Relaxed structures: In0.25Ga0.75P/AlAs on Al0.6875Ga0.3125As(001)

Each layer is strained to the substrate's lattice, and an alloy is one quasirandom cell.

Bulk In0.25Ga0.75P, strained in its (001) plane (12 Ga, 4 In and 16 P atoms), relaxed in r2SCAN+rVV10:
32
Lattice="8.0059 0 0 0 8.0059 0 0 0 10.8825" pbc="T T T"
Ga 7.953 4.021 0.646
Ga 4.051 4.017 0.653
Ga 4.062 7.99 0.659
In 7.955 7.986 0.656
P 2.104 0 1.948
P 1.997 4.003 1.864
P 6.002 4.019 2.067
P 5.911 7.996 2.149
In 2.015 2.023 3.422
Ga 5.985 2.018 3.44
In 2.017 5.984 3.423
Ga 5.987 5.992 3.433
P 7.912 2.002 4.843
P 4.109 5.992 4.846
P 7.899 6.005 4.819
P 4.093 2.013 4.87
Ga 4.05 4.018 6.149
Ga 7.952 4.018 6.144
Ga 7.954 7.991 6.148
Ga 4.052 7.99 6.154
P 2.01 4.093 7.375
P 2 7.913 7.401
P 6.004 0.001 7.532
P 5.989 4.003 7.507
In 2.022 2.016 8.819
Ga 5.99 2.018 8.827
Ga 2.019 5.986 8.803
Ga 5.993 5.988 8.82
P 7.997 5.91 10.094
P 7.9 2.096 10.178
P 4.022 6.003 10.174
P 4.115 2 10.257

A superlattice of the two layers (24 Al, 24 As, 17 Ga, 7 In and 24 P atoms), relaxed in r2SCAN:
96
Lattice="8.0059 0 0 0 8.0059 0 0 0 33.337" pbc="T T T"
In 7.965 0.005 0.641
Ga 7.964 3.999 0.648
Ga 4.05 0.004 0.662
Ga 4.04 3.999 0.654
P 1.997 4 1.878
P 2.1 0.002 1.957
P 5.917 0.009 2.131
P 6.002 3.994 2.054
In 2.015 2.021 3.432
Ga 5.986 2.015 3.447
In 2.015 5.985 3.425
Ga 5.988 5.992 3.406
P 7.911 2 4.846
P 4.116 5.992 4.832
P 7.893 6.004 4.808
P 4.095 2.011 4.871
Ga 4.054 4.02 6.14
Ga 7.951 4.02 6.136
Ga 4.055 7.985 6.145
Ga 7.953 7.987 6.14
P 2.011 4.094 7.364
P 2.001 7.911 7.389
P 6.006 -0.001 7.523
P 5.99 4.003 7.499
In 2.022 2.014 8.807
Ga 5.992 2.017 8.815
Ga 2.02 5.986 8.788
Ga 5.995 5.989 8.809
P 7.999 5.913 10.08
P 4.116 1.998 10.243
P 7.9 2.094 10.169
P 4.022 6.003 10.156
Ga 4.051 4.02 11.514
Ga 7.953 4.025 11.511
Ga 4.062 7.985 11.525
In 7.955 7.983 11.53
P 1.999 4.006 12.724
P 2.107 8.004 12.817
P 5.999 4.026 12.927
P 5.907 7.987 13.017
In 2.019 2.028 14.279
Ga 5.979 2.022 14.284
In 2.02 5.979 14.288
Ga 5.979 5.986 14.316
P 4.1 2.023 15.73
P 7.903 2.005 15.684
P 4.094 5.984 15.746
P 7.909 6.002 15.699
Al 4.04 0.004 17.007
Al 7.962 0.003 16.991
Al 4.041 4 17.044
Al 7.961 4 16.998
As 1.994 0.004 18.367
As 1.987 4 18.382
As 6.006 0.002 18.454
As 6.014 4.002 18.471
Al 1.995 1.999 19.802
Al 1.995 6.008 19.797
Al 6.006 1.999 19.86
Al 6.006 6.008 19.856
As 0.013 2 21.246
As 3.986 2.001 21.239
As 0.013 6.006 21.243
As 3.985 6.005 21.236
Al 0.006 0 22.653
Al 3.993 0 22.651
Al 0.006 4.004 22.654
Al 3.994 4.004 22.652
As 1.998 0 24.067
As 6.005 0 24.055
As 2 4.004 24.073
As 6.003 4.004 24.061
Al 1.998 1.998 25.477
Al 6.007 1.998 25.474
Al 1.998 6.009 25.477
Al 6.007 6.009 25.474
As 0.002 1.999 26.896
As 4.001 1.99 26.879
As 0.002 6.008 26.895
As 4.001 6.016 26.878
Al 0.007 0 28.317
Al 3.997 0 28.309
Al 0.008 4.004 28.306
Al 3.998 4.004 28.264
As 6.002 -0.001 29.716
As 2.027 4.005 29.705
As 5.983 4.004 29.673
As 2.006 8.005 29.747
Al 2.027 2.021 31.142
Al 5.986 2.021 31.098
Al 2.027 5.986 31.149
Al 5.987 5.985 31.102
As 7.987 2.099 32.468
As 7.986 5.908 32.477
As 4.032 2.001 32.565
As 4.034 6.006 32.573
